Relaxed structures from a DFT study of these cases:
- interstitial He in CuAl2 (I4/mcm)
- a neutral Al vacancy in CuAl2 (I4/mcm)
- He trapped at a vacancy of Al in CuAl2 (I4/mcm)
- a neutral Cu vacancy in CuAl2 (I4/mcm)
- He trapped at a vacancy of Cu in CuAl2 (I4/mcm)
- He migration by the interstitial mechanism in CuAl2 (I4/mcm)

They can include metastable forms, forms that only their symmetry keeps from distorting, and reference structures, such as a clean host or a free molecule. Many lattices were held, and may come from another functional. Learned potentials proposed many of the starting structures, and made any amorphous part.

A supercell (64 Al, 32 Cu and 1 He atoms), relaxed in r2SCAN:
97
Lattice="0 -11.996 0 11.996 0 0 -5.998 -5.998 9.5943" pbc="T T T"
Al 3.975 -11.021 0.004
Al 9.955 -11.047 0
Al 0.951 -9.944 0.004
Al 11.045 -8.046 0.001
Al 8.024 -6.972 0.002
Al 2.043 -6.944 0.001
Al 6.951 -3.951 0.003
Al 5.053 -2.05 0
Al 8.051 -0.958 0.001
Al 9.921 -5.075 0.124
Al 0.963 -3.957 0.081
Al 11.041 -2.039 0.084
Al 2.077 -0.921 0.12
Cu -0.003 -11.981 1.218
Cu 6.01 -12.001 1.191
Cu 2.996 -8.986 1.193
Cu 9 -9.008 1.189
Cu 0.01 -6.006 1.217
Cu 5.988 -5.996 1.19
Cu 3.014 -3.003 1.215
Cu 8.99 -2.991 1.219
Al 3.965 -12.96 2.397
Al 9.947 -12.943 2.415
Al 8.051 -11.051 2.38
Al 2.038 -11.032 2.398
Al -0.949 -9.945 2.397
Al 5.05 -9.947 2.377
Al 0.949 -8.048 2.398
Al 6.946 -8.05 2.374
Al 9.963 -6.962 2.397
Al 3.946 -6.945 2.382
Al 2.055 -5.049 2.412
Al 8.034 -5.034 2.398
Al -0.945 -3.945 2.422
Al 5.051 -3.949 2.396
Al 6.949 -2.051 2.399
Al 0.952 -2.049 2.419
Cu -0.009 -11.99 3.604
Cu 6.004 -12.01 3.579
Cu 2.987 -8.992 3.58
Cu 9.008 -9.005 3.577
Cu 0.013 -6 3.605
Cu 5.991 -5.988 3.578
Cu 3.006 -3.008 3.602
Cu 8.996 -2.987 3.607
Al 3.923 -11.075 4.677
Al 6.959 -9.958 4.711
Al 5.04 -8.038 4.713
Al 8.074 -6.921 4.672
Al -0.951 -14.041 4.802
Al 5.049 -14.048 4.793
Al 2.025 -12.971 4.79
Al 8.04 -12.944 4.797
Al -2.051 -11.039 4.795
Al 0.95 -9.946 4.795
Al -0.947 -8.046 4.793
Al 2.052 -6.957 4.795
Al 3.955 -5.051 4.793
Al -2.024 -5.024 4.792
Al 0.954 -3.951 4.8
Al 6.951 -3.949 4.794
Cu -2.994 -14.98 5.996
Cu 2.996 -15.01 5.99
Cu -0.014 -11.999 5.992
Cu 5.999 -11.987 5.983
Cu -3.01 -9.001 5.981
Cu 3.016 -8.996 5.984
Cu 0.015 -5.994 5.994
Cu 5.992 -6.006 5.982
Al 5.051 -15.952 7.194
Al -0.943 -15.94 7.195
Al 0.944 -14.051 7.194
Al 6.946 -14.035 7.197
Al -2.04 -12.953 7.196
Al 3.92 -13.032 7.193
Al -3.933 -11.06 7.193
Al 1.964 -11.073 7.195
Al 4.552 -10.446 7.198
Al -0.958 -9.942 7.193
He 5.997 -8.996 7.194
Al 0.963 -8.051 7.196
Al 7.45 -7.543 7.194
Al -1.962 -6.919 7.194
Al 3.934 -6.932 7.196
Al -3.921 -4.959 7.198
Al 2.04 -5.039 7.193
Cu -2.994 -14.979 8.399
Cu 2.996 -15.009 8.393
Cu -0.014 -11.999 8.394
Cu 6.003 -11.984 8.406
Cu -3.01 -8.997 8.404
Cu 3.013 -8.994 8.408
Cu 0.016 -5.995 8.397
Cu 5.992 -6.01 8.404
Al 0.954 -15.948 9.588
Al -0.951 -14.042 9.589
Al -2.05 -11.037 9.593

A supercell (63 Al, 32 Cu and 1 He atoms), relaxed in r2SCAN:
96
Lattice="0 -11.996 0 11.996 0 0 -5.998 -5.998 9.5943" pbc="T T T"
Al 3.955 -11.021 0
Al 6.929 -9.929 -0.001
Al 2.005 -6.921 0
Al 9.938 -5.083 0
Al 6.962 -3.957 0
Al 5.076 -2.031 0.002
Al 10.819 -1.821 0.004
Al 8.039 -0.95 0.002
Cu 0.012 -12.012 1.206
Cu 6.01 -11.98 1.202
Cu 2.985 -8.977 1.197
Cu 8.981 -9.009 1.196
Cu -0.044 -6.047 1.201
Cu 5.976 -5.986 1.197
Cu 3.042 -2.956 1.201
Cu 9.015 -3.011 1.208
Al 1.988 -4.989 2.319
Al 3.974 -12.942 2.406
Al 2.041 -11.036 2.397
Al 8.034 -11.032 2.406
Al -0.965 -9.968 2.402
Al 5.039 -9.945 2.403
Al 0.929 -8.064 2.409
Al 6.944 -8.041 2.4
Al 9.939 -6.973 2.403
Al 3.929 -6.931 2.412
Al 8.034 -5.04 2.399
Al -0.937 -3.96 2.43
Al 5.062 -3.93 2.409
Al 0.959 -2.06 2.43
Al 6.968 -2.037 2.405
Al 9.925 -12.922 2.463
Cu 0.006 -12 3.608
Cu 6 -11.996 3.601
Cu 2.996 -8.996 3.592
Cu 8.998 -8.997 3.598
Cu -0.002 -6.01 3.592
Cu 5.99 -6 3.591
Cu 3.009 -3.002 3.592
Cu 9.004 -3.002 3.61
Al -0.937 -14.054 4.798
Al 5.045 -14.043 4.795
Al 2.052 -12.949 4.809
Al 8.048 -12.938 4.813
Al 3.95 -11.053 4.786
Al -2.057 -11.045 4.812
Al 0.954 -9.952 4.797
Al 6.978 -9.976 4.788
Al 5.057 -8.061 4.796
Al -0.955 -8.044 4.795
Al 2.046 -6.944 4.78
Al 8.05 -6.949 4.782
Al -2.049 -5.052 4.809
Al 3.937 -5.053 4.779
Al 0.976 -3.979 4.805
Al 6.953 -3.956 4.797
Cu -2.999 -14.989 6.001
Cu 2.998 -14.999 5.991
Cu -0.004 -11.994 6.001
Cu 6 -12.007 6
Cu -2.987 -8.997 6
Cu 3.002 -9.005 5.985
Cu -0.001 -6 5.994
Cu 6 -6.007 5.983
Al 3.924 -6.927 7.131
Al 5.034 -15.968 7.187
Al -0.958 -15.944 7.193
Al 6.927 -14.062 7.185
Al 0.945 -14.039 7.191
Al 3.943 -12.973 7.185
Al -2.067 -12.927 7.18
Al 2.038 -11.04 7.196
Al 5.062 -9.955 7.162
Al -0.936 -9.927 7.185
Al 6.961 -8.061 7.162
Al 0.972 -8.034 7.193
Al -2.023 -6.942 7.189
Al -3.958 -5.038 7.194
Al 2.033 -5.036 7.186
Al -4.008 -10.985 7.274
Cu -3.012 -14.974 8.395
Cu 2.983 -15.008 8.39
Cu -0.021 -11.982 8.395
Cu 5.954 -12.038 8.391
Cu -2.956 -8.951 8.393
Cu 3.018 -9.011 8.389
Cu 0.011 -5.983 8.398
Cu 6.007 -6.017 8.385
Al 3.947 -17.036 9.593
Al -5.041 -15.96 9.591
Al 5.029 -14.074 9.59
Al -0.98 -14.016 9.592
Al 2.02 -12.956 9.591
Al -2.079 -11.003 9.593
He -5.404 -9.596 9.592
Al -3.92 -6.941 9.593

A supercell (64 Al, 31 Cu and 1 He atoms), relaxed in r2SCAN:
96
Lattice="0 -11.996 0 11.996 0 0 -5.998 -5.998 9.5943" pbc="T T T"
Al 11.031 -2.04 0
Cu -0.003 -11.991 1.197
Cu 5.983 -12.004 1.2
Cu 3 -8.991 1.207
Cu 8.965 -9.041 1.185
Al -0.092 -6.023 1.245
Cu 6.021 -6.01 1.192
Cu 3.024 -2.975 1.201
Cu 8.994 -2.993 1.192
Al 3.943 -12.92 2.405
Al 9.953 -12.945 2.397
Al 8.027 -11.067 2.397
Al 2.03 -11.024 2.41
Al 5.043 -9.954 2.403
Al -0.996 -9.933 2.389
Al 6.954 -8.076 2.399
Al 3.981 -6.964 2.404
He 9.554 -6.595 2.389
Al 2.142 -5.004 2.423
Al 7.806 -4.792 2.399
Al 5.044 -3.948 2.402
Al 0.981 -2.014 2.402
Al 6.939 -2.028 2.404
Al 0.968 -8.101 2.467
Al -0.955 -3.844 2.459
Cu -0.007 -11.972 3.595
Cu 5.99 -12.002 3.606
Cu 3.014 -8.992 3.611
Cu 8.964 -9.04 3.591
Cu 6.031 -6.01 3.606
Cu 0.077 -5.936 3.595
Cu 3.026 -2.963 3.605
Cu 8.987 -2.998 3.617
Al -1.002 -7.979 4.709
Al -0.968 -14.021 4.801
Al 5.037 -14.02 4.819
Al 8.031 -12.954 4.817
Al 2.046 -12.934 4.803
Al -2.063 -11.057 4.793
Al 3.958 -11.041 4.814
Al 6.955 -9.975 4.804
Al 0.937 -9.925 4.815
Al 5.055 -8.04 4.802
Al 8.071 -6.962 4.827
Al 2.082 -6.922 4.81
Al -2.037 -5.057 4.829
Al 3.979 -5.031 4.799
Al 0.97 -3.923 4.798
Al 6.92 -3.921 4.868
Cu -2.997 -14.997 6.013
Cu 2.994 -14.994 5.992
Cu -0.004 -11.989 5.987
Cu 6.001 -11.991 6.018
Cu -2.991 -9.015 5.986
Cu 3.003 -8.991 5.996
Cu 0.013 -5.995 5.989
Cu 6.011 -6.002 6.004
Al 5.041 -15.952 7.194
Al -0.944 -15.949 7.204
Al 0.939 -14.046 7.175
Al 6.934 -14.046 7.224
Al -2.045 -12.951 7.192
Al 3.956 -12.962 7.186
Al -3.955 -11.045 7.206
Al 2.043 -11.043 7.187
Al -0.951 -9.942 7.175
Al 5.055 -9.945 7.197
Al 6.958 -8.054 7.196
Al 0.933 -8.041 7.17
Al -2.015 -6.979 7.191
Al 3.957 -6.941 7.191
Al -3.928 -5.068 7.186
Al 2.039 -5.048 7.187
Cu -2.993 -15.005 8.399
Cu 2.969 -15.019 8.378
Cu -0.003 -11.998 8.38
Cu 5.994 -12.003 8.448
Cu -2.99 -8.998 8.385
Cu 2.986 -8.969 8.378
Cu -0.003 -5.998 8.39
Cu 6.003 -6.006 8.393
Al 5.008 -14.171 9.528
Al 3.827 -11.022 9.494
Al 0.916 -9.917 9.526
Al 3.941 -17.061 9.579
Al -2.048 -17.046 9.592
Al -5.01 -15.98 9.582
Al 0.941 -15.975 9.587
Al -0.95 -14.038 9.592
Al 2.036 -12.986 9.557
Al -3.873 -12.942 9.576
Al -2.015 -11.019 9.591
Al -4.998 -9.902 9.583
Al -0.966 -8.023 9.579
Al -3.949 -6.949 9.583
Al 2.032 -6.947 9.588
